Relaxed structures from a DFT study of an O vacancy holding one H in amorphous In-Ga-Zn oxide (In:Ga:Zn = 3:1:1)

They can include metastable forms and reference structures, such as a clean host or a free molecule. Learned potentials proposed many of the starting structures, and made any amorphous part.

A periodic cell (Ga14HIn42O97Zn14, charge +1), relaxed in r2SCAN:
168
Lattice="13.011 0 0 0 13.011 0 0 0 13.011" pbc="T T T"
Zn 1.073 8.157 0.16
O 5.152 9.725 0.184
In 1.5 2.876 0.544
O 12.551 9.392 0.499
In 6.088 0.757 0.555
In 8.819 11.3 0.696
In 11.223 3.334 0.886
O 2.729 4.663 0.858
Zn 6.58 8.578 0.925
Ga 3.657 10.71 0.919
O 12.84 0.287 1.066
O 6.15 4.974 1.053
In 0.24 11.28 1.24
In 4.485 3.442 1.274
In 7.674 3.459 1.317
Zn 10.874 8.788 1.306
O 9.956 1.639 1.518
O 9.527 4.547 1.525
O 8.127 9.53 1.618
O 2.235 11.683 1.635
O 10.687 11.345 1.714
O 4.837 12.241 1.657
O 7.656 12.714 1.724
O 12.992 3.148 1.945
O 1.329 7.501 1.948
Zn 11.249 0.287 2.048
O 6.122 2.22 2.062
O 2.707 2.199 2.228
O 3.49 9.464 2.514
In 2.381 5.877 2.557
O 6.075 7.567 2.615
In 3.149 0.19 2.71
Zn 8.784 0.94 2.861
Ga 6.151 5.665 2.912
O 4.355 4.969 3.105
O 10.463 8.792 3.164
O 0.04 10.491 3.199
O 7.441 4.221 3.334
In 6.248 12.171 3.302
Ga 4.918 8.817 3.41
In 1.629 9.03 3.444
In 1.084 2.506 3.69
In 8.173 8.928 3.666
In 10.88 10.787 3.744
In 9.574 4.634 3.78
O 11.523 5.422 3.848
O 6.148 10.159 3.857
O 1.721 4.513 4.02
O 8.856 6.742 4.045
O 11.608 12.886 3.978
O 4.643 0.181 4.218
O 1.595 0.427 4.246
O 9.626 2.433 4.195
Zn 10.793 7.219 4.165
O 8.863 10.882 4.296
O 7.668 0.442 4.394
H 6.095 5.962 4.629
O 1.83 7.175 4.566
In 0.449 11.824 4.916
In 7.547 2.545 4.956
In 3.846 4.24 4.979
In 0.249 5.734 5.014
O 4.428 8.494 5.156
In 11.05 1.336 5.371
O 2.977 2.42 5.351
O 1.502 9.996 5.37
O 12.907 2.427 5.505
Ga 4.44 1.226 5.67
O 8.52 4.369 5.727
In 7.593 6.337 5.75
O 12 7.401 5.731
O 7.426 8.49 5.694
Ga 8.29 11.965 5.667
O 5.572 2.759 5.827
O 11.713 10.674 5.792
In 5.702 9.855 6.101
In 2.97 7.644 6.343
O 6.557 11.803 6.297
O 9.813 12.851 6.376
In 1.627 1.254 6.519
O 3.593 5.553 6.51
In 12.993 9.101 6.5
O 0.655 5.151 6.949
O 0.221 12.804 6.864
O 3.546 0.396 7.067
O 8.004 2.119 7.088
O 10.924 4.808 7.069
Ga 9.424 3.733 7.235
O 8.91 10.656 7.237
Ga 10.656 11.174 7.238
O 10.718 2.259 7.332
O 6.5 5.473 7.381
O 9.005 6.817 7.369
In 12.488 3.507 7.506
In 11.119 6.756 7.558
O 1.346 8.033 7.611
O 4.048 10.364 7.611
In 8.361 8.769 7.724
In 6.475 3.385 7.838
O 11.252 9.069 7.895
In 2.405 4.596 7.955
O 1.439 2.685 8.099
O 4.266 7.577 8.063
O 6.454 9.515 8.134
Zn 6.723 11.489 8.234
In 9.365 0.871 8.253
Ga 3.63 12.036 8.335
Ga 5.051 5.981 8.423
O 4.474 4.129 8.661
O 8.481 4.082 8.804
O 10.969 12.087 8.829
Zn 0.053 12.575 8.814
Ga 4.671 9.16 8.95
O 1.993 12.003 9.246
O 8.006 12.576 9.228
In 8.062 6.027 9.341
O 5.219 12.181 9.378
O 11.931 6.909 9.545
O 12.409 3.731 9.647
O 2.285 5.755 9.655
In 1.464 7.717 9.67
O 8.831 7.931 9.697
Ga 11.553 8.755 9.68
O 6.332 2.502 9.819
O 6.081 6.274 9.93
Zn 6.436 0.604 10.06
O 12.773 0.905 10.191
O 9.5 1.739 10.196
O 3.362 1.85 10.204
In 1.312 2.369 10.246
O 3.025 9.048 10.156
Ga 4.625 3.138 10.327
O 0.2 9.389 10.27
Zn 11.295 2.336 10.369
In 9.454 11.665 10.456
O 5.461 9.22 10.642
Zn 8.162 3.148 10.742
O 10.493 9.804 10.792
In 12.638 5.352 11.002
In 1.985 10.799 10.977
O 8.15 5.054 11.397
In 5.754 11.071 11.492
In 8.671 8.634 11.618
O 1.217 3.974 11.69
O 4.581 4.343 11.676
O 1.017 6.859 11.711
Zn 3.382 0.638 11.821
In 2.758 5.495 11.798
Zn 12.073 10.193 11.821
O 7.975 10.559 11.771
O 6.598 12.886 11.816
Ga 4.046 8.697 11.853
In 6.044 5.885 12.012
O 0.278 11.677 11.982
O 3.687 11.751 11.983
Ga 12.819 0.507 12.188
O 1.528 1.309 12.198
O 11.529 1.958 12.299
O 4.182 6.957 12.331
O 9.994 12.416 12.27
O 11.226 4.884 12.424
Zn 9.538 1.248 12.475
O 7.925 2.338 12.601
O 7.433 7.311 12.72
O 2.499 9.497 12.733
O 10.192 7.797 12.833
O 4.416 1.849 12.915
In 9.426 5.892 12.857

A periodic cell (Ga14HIn42O97Zn14, charge +1), relaxed in HSE06:
168
Lattice="13.011 0 0 0 13.011 0 0 0 13.011" pbc="T T T"
Zn 1.085 8.147 0.166
O 5.143 9.735 0.182
In 1.518 2.887 0.545
O 12.561 9.393 0.501
In 6.049 0.735 0.581
In 8.785 11.293 0.702
In 11.228 3.306 0.88
O 2.749 4.657 0.855
Zn 6.569 8.572 0.94
Ga 3.659 10.706 0.931
O 6.136 4.975 1.045
O 12.826 0.234 1.05
In 0.278 11.258 1.232
In 4.495 3.441 1.282
In 7.671 3.485 1.29
Zn 10.866 8.829 1.312
O 9.969 1.619 1.529
O 9.542 4.535 1.509
O 8.101 9.536 1.649
O 2.248 11.697 1.629
O 10.645 11.301 1.718
O 4.829 12.246 1.68
O 7.629 12.703 1.733
O 12.996 3.123 1.926
Zn 11.24 0.236 2.032
O 6.145 2.233 2.03
O 1.368 7.497 1.959
O 2.698 2.193 2.236
In 2.382 5.858 2.547
O 3.484 9.48 2.541
O 6.024 7.558 2.614
In 3.138 0.193 2.724
Zn 8.757 0.944 2.851
Ga 6.143 5.664 2.908
O 4.348 4.958 3.113
O 10.468 8.794 3.182
O 0.051 10.497 3.192
O 7.447 4.228 3.315
In 6.234 12.171 3.321
Ga 4.911 8.822 3.431
In 1.63 9.025 3.459
In 1.074 2.504 3.682
In 8.187 8.944 3.681
In 10.889 10.782 3.75
In 9.562 4.637 3.767
O 11.508 5.411 3.874
O 6.138 10.167 3.873
O 1.704 4.514 4.001
O 8.85 6.744 4.047
O 11.592 12.874 3.984
O 4.636 0.193 4.218
O 1.584 0.425 4.242
O 9.612 2.434 4.193
Zn 10.786 7.214 4.178
O 8.881 10.878 4.313
O 7.656 0.445 4.399
H 6.093 5.963 4.629
O 1.813 7.18 4.58
In 0.446 11.824 4.923
In 7.56 2.547 4.971
In 3.826 4.242 4.975
In 0.246 5.738 5.011
O 4.416 8.51 5.176
O 2.981 2.425 5.349
In 11.038 1.342 5.353
O 1.472 9.993 5.368
O 12.9 2.411 5.489
Ga 4.441 1.233 5.672
O 8.536 4.374 5.72
In 7.597 6.336 5.743
O 11.996 7.388 5.747
O 7.424 8.485 5.686
Ga 8.293 11.963 5.667
O 5.586 2.747 5.83
O 11.72 10.672 5.805
In 5.709 9.852 6.106
In 2.968 7.631 6.346
O 6.57 11.786 6.3
O 9.808 12.857 6.382
In 1.628 1.266 6.512
O 3.561 5.547 6.493
In 12.989 9.085 6.503
O 0.652 5.117 6.92
O 0.255 12.801 6.863
O 3.542 0.403 7.061
O 8.014 2.139 7.094
O 10.918 4.811 7.149
Ga 9.42 3.737 7.24
O 8.924 10.642 7.236
Ga 10.655 11.189 7.233
O 10.719 2.261 7.308
O 6.477 5.46 7.335
O 8.991 6.828 7.376
In 12.484 3.503 7.51
In 11.103 6.764 7.568
O 1.353 8.032 7.611
O 4.066 10.376 7.615
In 8.354 8.772 7.72
In 6.478 3.398 7.831
O 11.267 9.038 7.899
In 2.392 4.607 7.951
O 1.44 2.692 8.09
O 4.258 7.567 8.073
O 6.455 9.508 8.127
In 9.37 0.875 8.249
Zn 6.724 11.489 8.239
Ga 3.641 12.045 8.331
Ga 5.073 5.983 8.415
O 4.466 4.151 8.649
O 8.457 4.108 8.794
O 10.97 12.081 8.829
Zn 0.076 12.572 8.811
Ga 4.665 9.162 8.943
O 2.012 11.989 9.247
O 8.028 12.57 9.235
In 8.091 6.043 9.358
O 5.229 12.199 9.37
O 2.237 5.747 9.649
O 11.897 6.889 9.562
O 12.436 3.717 9.654
In 1.473 7.723 9.668
O 8.822 7.951 9.697
Ga 11.549 8.739 9.685
O 6.323 2.506 9.795
O 6.112 6.258 9.913
Zn 6.457 0.607 10.071
O 12.804 0.902 10.194
O 9.515 1.764 10.158
O 3.352 1.882 10.214
In 1.313 2.383 10.246
O 3.018 9.05 10.157
Ga 4.627 3.157 10.3
O 0.198 9.363 10.265
Zn 11.317 2.315 10.375
In 9.46 11.646 10.46
O 5.439 9.253 10.635
Zn 8.182 3.172 10.725
O 10.502 9.799 10.797
In 12.662 5.346 10.993
In 2.007 10.804 10.977
O 8.197 5.094 11.394
In 5.744 11.082 11.499
O 4.59 4.361 11.647
In 8.655 8.626 11.62
O 1.236 3.978 11.694
O 1.027 6.851 11.709
Zn 3.378 0.657 11.824
In 2.764 5.493 11.784
Zn 12.101 10.18 11.81
O 7.969 10.547 11.779
O 6.571 12.895 11.838
Ga 4.044 8.708 11.851
In 6.041 5.902 11.998
O 0.301 11.668 11.966
O 3.689 11.763 11.976
Ga 12.841 0.498 12.187
O 1.525 1.327 12.209
O 11.531 1.934 12.302
O 4.177 6.962 12.289
O 9.944 12.407 12.273
O 11.274 4.876 12.435
Zn 9.54 1.245 12.484
O 7.976 2.392 12.581
O 7.391 7.336 12.696
O 2.504 9.504 12.734
In 9.486 5.877 12.846
O 4.407 1.854 12.942
O 10.148 7.802 12.865

A periodic cell (Ga14HIn42O97Zn14, net moment 0.9 μB), relaxed in r2SCAN:
168
Lattice="13.011 0 0 0 13.011 0 0 0 13.011" pbc="T T T"
Zn 0.987 8.227 0.121
O 5.111 9.779 0.152
In 6.167 0.773 0.428
In 1.347 2.861 0.501
O 12.499 9.471 0.479
In 4.363 3.365 0.771
O 2.689 4.671 0.795
Zn 6.647 8.819 0.835
In 8.868 11.39 0.787
In 11.177 3.374 0.929
Ga 3.623 10.785 0.862
O 6.041 5.033 1.002
O 12.852 0.35 1.065
In 0.23 11.333 1.254
In 7.56 3.465 1.363
Zn 10.918 8.768 1.35
O 10.069 1.647 1.56
O 9.42 4.551 1.568
O 2.237 11.773 1.596
O 4.868 12.306 1.575
O 8.158 9.624 1.676
O 7.687 12.866 1.73
O 5.812 2.326 1.774
O 10.725 11.377 1.796
O 1.069 7.579 1.939
O 12.982 3.27 1.975
O 2.708 2.209 2.051
Zn 11.319 0.315 2.184
Ga 5.448 6.216 2.206
In 2.049 5.892 2.39
O 3.433 9.513 2.46
O 6.129 7.842 2.576
In 3.208 0.252 2.678
Zn 8.853 1.186 2.982
O 3.96 6.118 3.16
O 10.433 8.681 3.187
O 0.057 10.47 3.178
O 7.923 3.087 3.338
In 6.299 12.228 3.267
In 1.608 9.038 3.437
Ga 4.846 8.968 3.422
In 1.131 2.545 3.659
In 8.151 8.866 3.679
In 10.922 10.708 3.79
In 9.656 4.276 3.895
O 11.512 5.286 3.863
O 6.126 10.237 3.896
O 1.75 4.559 3.974
O 8.767 6.482 4.015
O 11.746 12.789 4.034
H 5.496 4.181 4.12
Zn 10.696 7.039 4.11
O 4.694 0.232 4.176
O 1.656 0.489 4.217
O 7.808 0.254 4.437
O 8.935 10.706 4.4
O 9.967 2.202 4.525
O 1.549 7.32 4.709
In 3.889 4.428 4.751
In 0.526 11.832 4.896
In 0.203 5.689 5.06
O 4.383 8.54 5.143
In 7.699 2.209 5.254
O 3.105 2.53 5.361
O 1.558 10.06 5.36
O 0.022 2.519 5.516
In 11.346 1.116 5.62
Ga 4.458 1.216 5.685
O 11.864 7.34 5.727
O 7.383 8.342 5.675
Ga 8.364 11.848 5.717
O 8.529 4.203 5.786
In 7.739 6.204 5.809
O 11.78 10.621 5.814
In 5.696 9.835 6.114
O 5.808 2.322 6.186
In 2.947 7.622 6.325
O 6.61 11.734 6.338
O 3.532 5.559 6.434
In 0.017 8.997 6.358
In 1.672 1.346 6.465
O 9.894 12.715 6.46
O 0.115 12.971 6.79
O 3.463 0.3 6.977
O 0.639 5.23 7.021
O 10.89 4.751 7.105
O 6.407 5.354 7.164
O 8.201 2.045 7.327
Ga 9.47 3.584 7.335
O 8.932 10.551 7.288
Ga 10.705 10.995 7.308
O 9.019 6.762 7.445
O 10.879 2.17 7.528
In 12.524 3.538 7.532
In 11.15 6.707 7.59
O 1.352 8.086 7.615
O 4.041 10.333 7.629
In 8.316 8.697 7.75
In 6.479 3.324 7.92
In 2.473 4.582 7.93
O 11.293 9.072 7.905
O 4.271 7.534 8.038
O 1.445 2.723 8.082
O 6.433 9.465 8.142
Ga 5.097 5.94 8.331
Zn 6.72 11.446 8.252
Ga 3.599 12.014 8.302
In 9.531 0.722 8.352
O 4.504 4.143 8.737
Zn 0.028 12.608 8.768
O 8.468 4.075 8.864
Ga 4.644 9.106 8.947
O 11.007 12.002 8.879
O 1.948 11.98 9.201
O 8.028 12.502 9.239
In 8.199 6.006 9.441
O 5.198 12.186 9.361
O 2.25 5.754 9.641
O 11.941 6.923 9.569
In 1.409 7.698 9.644
O 12.389 3.764 9.675
O 8.88 7.933 9.741
Ga 11.551 8.776 9.69
O 6.173 6.298 9.806
O 6.344 2.469 9.887
Zn 6.493 0.571 10.019
O 3.278 1.834 10.033
O 12.751 0.922 10.174
In 1.267 2.412 10.211
O 3.003 8.999 10.155
O 9.499 1.687 10.295
O 0.191 9.392 10.316
Zn 11.278 2.357 10.369
Ga 4.626 2.972 10.485
In 9.394 11.634 10.549
O 5.439 9.188 10.642
Zn 8.147 3.102 10.794
O 10.482 9.8 10.815
In 1.929 10.761 10.927
In 12.593 5.366 11.042
In 5.739 11.063 11.441
O 8.105 5.047 11.467
Zn 3.32 0.567 11.61
O 1.194 3.993 11.681
O 4.563 4.385 11.685
In 2.722 5.539 11.741
O 0.993 6.873 11.726
In 8.726 8.632 11.664
Zn 12.024 10.298 11.822
O 6.711 12.808 11.755
In 6.051 5.966 11.872
Ga 4.008 8.71 11.857
O 7.978 10.526 11.873
O 3.658 11.721 11.913
O 0.288 11.711 11.984
O 1.547 1.317 12.148
Ga 12.818 0.529 12.171
O 4.625 1.84 12.326
O 11.587 2.025 12.308
O 10.052 12.414 12.312
O 4.194 6.97 12.376
Zn 9.605 1.266 12.53
O 11.187 4.921 12.477
O 7.928 2.311 12.668
O 7.382 7.362 12.742
O 2.465 9.509 12.723
O 10.187 7.776 12.899
In 9.374 5.897 12.958

A periodic cell (Ga14HIn42O97Zn14, net moment 1 μB), relaxed in HSE06:
168
Lattice="13.011 0 0 0 13.011 0 0 0 13.011" pbc="T T T"
Zn 0.992 8.21 0.124
O 5.093 9.794 0.141
In 6.151 0.784 0.44
In 1.374 2.888 0.501
O 12.501 9.457 0.484
In 4.386 3.388 0.758
O 2.712 4.677 0.791
Zn 6.626 8.825 0.833
In 8.825 11.404 0.78
In 11.185 3.339 0.926
Ga 3.621 10.79 0.861
O 12.825 0.276 1.047
O 6.062 5.052 1.008
In 0.265 11.296 1.238
In 7.575 3.479 1.366
Zn 10.862 8.851 1.36
O 9.445 4.527 1.54
O 10.076 1.619 1.566
O 2.245 11.775 1.597
O 4.857 12.328 1.585
O 8.111 9.662 1.687
O 7.662 12.873 1.738
O 5.825 2.356 1.755
O 10.675 11.297 1.792
O 1.118 7.57 1.944
O 12.986 3.224 1.957
O 2.701 2.209 2.054
Zn 11.3 0.249 2.159
Ga 5.479 6.219 2.225
In 2.091 5.892 2.392
O 3.428 9.524 2.479
O 6.114 7.86 2.585
In 3.195 0.261 2.681
Zn 8.841 1.209 2.988
O 3.989 6.097 3.166
O 10.373 8.681 3.215
O 0.053 10.463 3.167
O 7.933 3.091 3.34
In 6.279 12.257 3.275
In 1.604 9.036 3.442
Ga 4.841 8.982 3.437
In 1.123 2.546 3.655
In 8.126 8.965 3.682
In 10.924 10.699 3.801
In 9.661 4.271 3.918
O 11.525 5.279 3.89
O 6.112 10.266 3.905
O 1.748 4.559 3.955
O 8.796 6.344 4.037
O 11.726 12.771 4.034
H 5.463 4.128 4.12
Zn 10.677 7.028 4.116
O 4.678 0.248 4.177
O 1.641 0.488 4.204
O 7.785 0.275 4.448
O 8.945 10.756 4.406
O 9.965 2.203 4.533
O 1.561 7.324 4.71
In 3.875 4.417 4.76
In 0.514 11.837 4.887
In 0.214 5.702 5.051
O 4.386 8.557 5.159
In 7.706 2.22 5.269
O 1.526 10.066 5.348
O 3.098 2.527 5.375
O 0.018 2.499 5.507
In 11.34 1.114 5.612
O 7.41 8.331 5.628
Ga 4.455 1.227 5.691
O 11.871 7.341 5.737
Ga 8.362 11.88 5.722
O 8.535 4.176 5.822
In 7.759 6.188 5.812
O 11.777 10.616 5.818
In 5.704 9.841 6.116
O 5.819 2.311 6.199
In 2.954 7.609 6.322
O 6.621 11.724 6.349
O 3.514 5.552 6.428
In 0.016 8.998 6.366
In 1.668 1.351 6.463
O 9.892 12.722 6.474
O 0.128 12.969 6.78
O 3.458 0.308 6.978
O 0.641 5.198 6.991
O 6.398 5.353 7.14
O 10.884 4.748 7.186
O 8.201 2.035 7.348
O 8.939 10.541 7.284
Ga 10.703 10.997 7.307
Ga 9.469 3.571 7.362
O 9.016 6.776 7.443
O 10.883 2.164 7.523
In 12.524 3.533 7.534
In 11.144 6.71 7.585
O 1.36 8.081 7.603
O 4.063 10.346 7.628
In 8.319 8.698 7.739
In 6.483 3.33 7.916
In 2.466 4.584 7.927
O 11.304 9.071 7.904
O 4.268 7.526 8.041
O 1.446 2.727 8.079
O 6.438 9.447 8.119
Ga 5.111 5.939 8.328
Zn 6.726 11.439 8.262
Ga 3.608 12.022 8.298
In 9.534 0.72 8.363
O 4.504 4.154 8.73
Zn 0.038 12.608 8.762
O 8.44 4.09 8.866
Ga 4.64 9.108 8.933
O 11.004 11.998 8.879
O 1.96 11.965 9.194
O 8.047 12.487 9.257
In 8.209 6.015 9.448
O 5.207 12.193 9.355
O 2.236 5.754 9.629
O 11.921 6.912 9.564
In 1.424 7.702 9.631
O 12.417 3.753 9.683
O 8.862 7.942 9.734
Ga 11.556 8.764 9.683
O 6.188 6.283 9.799
O 6.336 2.469 9.876
Zn 6.511 0.569 10.032
O 3.27 1.863 10.054
O 2.997 9.004 10.145
O 12.778 0.919 10.178
In 1.269 2.42 10.213
O 9.507 1.712 10.279
O 0.196 9.371 10.304
Zn 11.299 2.341 10.377
Ga 4.63 2.99 10.474
O 5.419 9.224 10.626
In 9.402 11.602 10.553
Zn 8.146 3.119 10.793
O 10.492 9.783 10.816
In 1.938 10.763 10.917
In 12.617 5.36 11.03
In 5.717 11.079 11.44
O 8.141 5.088 11.471
Zn 3.314 0.59 11.631
O 1.221 3.998 11.679
O 4.58 4.397 11.681
In 2.732 5.543 11.721
O 1.001 6.864 11.711
In 8.707 8.621 11.658
Ga 4.001 8.722 11.844
Zn 12.051 10.267 11.813
O 6.682 12.809 11.778
In 6.056 5.985 11.864
O 7.976 10.516 11.863
O 3.646 11.732 11.906
O 0.299 11.698 11.961
Ga 12.834 0.517 12.174
O 1.538 1.334 12.168
O 4.623 1.855 12.34
O 11.585 1.999 12.313
O 4.187 6.976 12.325
O 10 12.409 12.312
Zn 9.595 1.266 12.523
O 11.241 4.91 12.486
O 7.938 2.338 12.669
O 7.332 7.403 12.711
O 2.462 9.514 12.714
In 9.439 5.876 12.948
O 10.128 7.788 12.94

A periodic cell (Ga14HIn42O97Zn14, charge -1), relaxed in r2SCAN:
168
Lattice="13.011 0 0 0 13.011 0 0 0 13.011" pbc="T T T"
Zn 0.984 8.221 0.151
O 5.111 9.789 0.154
In 6.118 0.811 0.46
In 1.359 2.923 0.538
O 12.46 9.457 0.474
In 8.842 11.454 0.739
In 11.151 3.383 0.921
O 2.675 4.731 0.861
Zn 6.644 8.812 0.864
Ga 3.618 10.78 0.91
O 12.791 0.318 1.048
In 4.369 3.462 0.958
O 6.064 5.096 1.149
In 0.192 11.318 1.236
Zn 10.779 8.864 1.311
In 7.551 3.517 1.36
O 9.425 4.575 1.534
O 2.195 11.808 1.535
O 10.027 1.65 1.557
O 8.235 9.66 1.563
O 4.829 12.332 1.579
O 7.644 12.87 1.739
O 5.836 2.336 1.833
O 10.703 11.373 1.77
O 12.922 3.167 1.975
O 1.144 7.619 1.958
O 2.675 2.209 2.08
Zn 11.284 0.33 2.183
In 2.305 6.045 2.508
O 3.464 9.672 2.539
O 6.43 7.897 2.634
In 3.153 0.242 2.686
Ga 5.826 6.104 2.716
O 4.154 6.866 2.868
Zn 8.794 1.218 2.971
O 10.377 8.706 3.178
O 0.032 10.484 3.174
O 7.928 3.131 3.337
Ga 4.801 8.715 3.349
In 6.242 12.197 3.272
In 1.635 9.092 3.44
In 8.089 8.945 3.63
In 1.111 2.574 3.682
O 11.534 5.288 3.845
In 10.89 10.716 3.772
In 9.656 4.316 3.929
O 1.686 4.601 3.91
O 6.065 10.203 3.861
O 11.686 12.798 4.035
H 6.472 5.569 4.068
O 8.903 6.401 4.072
Zn 10.735 7.066 4.083
O 4.649 0.23 4.188
O 1.598 0.484 4.204
O 7.75 0.292 4.434
O 8.897 10.764 4.371
O 9.934 2.226 4.54
In 3.927 4.275 4.651
O 1.617 7.313 4.658
In 0.472 11.846 4.883
In 0.221 5.707 5.017
In 7.66 2.247 5.248
O 4.365 8.532 5.155
O 3.012 2.481 5.4
O 1.522 10.097 5.364
O 12.998 2.506 5.539
In 11.306 1.135 5.62
O 7.389 8.348 5.641
Ga 4.418 1.226 5.689
In 7.666 6.2 5.742
O 11.901 7.361 5.71
Ga 8.327 11.89 5.701
O 8.473 4.194 5.827
O 11.743 10.625 5.802
In 5.658 9.864 6.04
O 5.723 2.455 6.11
In 2.976 7.526 6.308
O 6.583 11.756 6.331
O 3.576 5.479 6.4
In 0.023 9.022 6.377
In 1.629 1.317 6.505
O 9.855 12.736 6.463
O 0.07 12.957 6.808
O 3.46 0.317 7.013
O 0.649 5.213 6.983
O 10.869 4.755 7.101
O 8.113 2.044 7.342
O 6.472 5.425 7.319
O 8.904 10.557 7.279
Ga 10.674 11.005 7.293
Ga 9.431 3.605 7.352
O 8.998 6.761 7.4
O 10.828 2.191 7.537
In 12.508 3.555 7.527
In 11.111 6.721 7.544
O 1.365 8.059 7.587
O 4.021 10.358 7.621
In 8.277 8.688 7.682
In 6.422 3.34 7.936
In 2.482 4.561 7.901
O 11.288 9.083 7.884
O 1.42 2.718 8.109
O 4.218 7.515 8.085
O 6.396 9.458 8.084
Zn 6.699 11.429 8.242
In 9.478 0.747 8.348
Ga 3.59 12.022 8.32
Ga 5.071 5.946 8.424
O 4.492 4.148 8.781
Zn 0.006 12.615 8.79
O 8.467 4.076 8.9
Ga 4.626 9.125 8.92
O 10.98 12.01 8.868
O 1.927 11.997 9.202
O 8.004 12.502 9.233
In 8.099 6.02 9.391
O 5.2 12.197 9.359
O 11.894 6.914 9.537
O 2.195 5.72 9.64
In 1.439 7.703 9.624
O 12.381 3.774 9.679
O 8.815 7.941 9.697
Ga 11.545 8.763 9.665
O 6.319 2.48 9.922
O 6.115 6.321 9.907
Zn 6.488 0.581 10.023
O 3.271 1.862 10.1
O 2.983 9.046 10.14
O 12.733 0.94 10.181
In 1.256 2.435 10.237
O 9.475 1.7 10.287
O 0.182 9.385 10.278
Zn 11.255 2.372 10.361
In 9.408 11.632 10.509
Ga 4.626 2.97 10.611
O 5.419 9.241 10.616
Zn 8.131 3.139 10.802
O 10.476 9.793 10.784
In 1.923 10.79 10.939
In 12.598 5.391 11.022
In 5.723 11.096 11.446
O 8.089 5.073 11.474
In 8.679 8.652 11.619
Zn 3.286 0.605 11.699
O 1.183 4.02 11.711
O 0.976 6.903 11.708
O 4.565 4.41 11.77
In 2.71 5.553 11.765
Ga 3.997 8.749 11.838
Zn 12.034 10.254 11.797
O 7.961 10.565 11.784
O 6.664 12.855 11.783
O 3.647 11.753 11.905
In 6.024 5.986 11.99
O 0.252 11.716 11.951
Ga 12.786 0.544 12.18
O 1.501 1.354 12.181
O 11.54 2.035 12.3
O 4.149 7.004 12.276
O 10.025 12.444 12.276
O 4.557 1.911 12.435
Zn 9.57 1.293 12.513
O 11.196 4.935 12.458
O 7.908 2.344 12.669
O 7.384 7.397 12.73
O 2.455 9.53 12.725
O 10.168 7.804 12.84
In 9.383 5.919 12.924
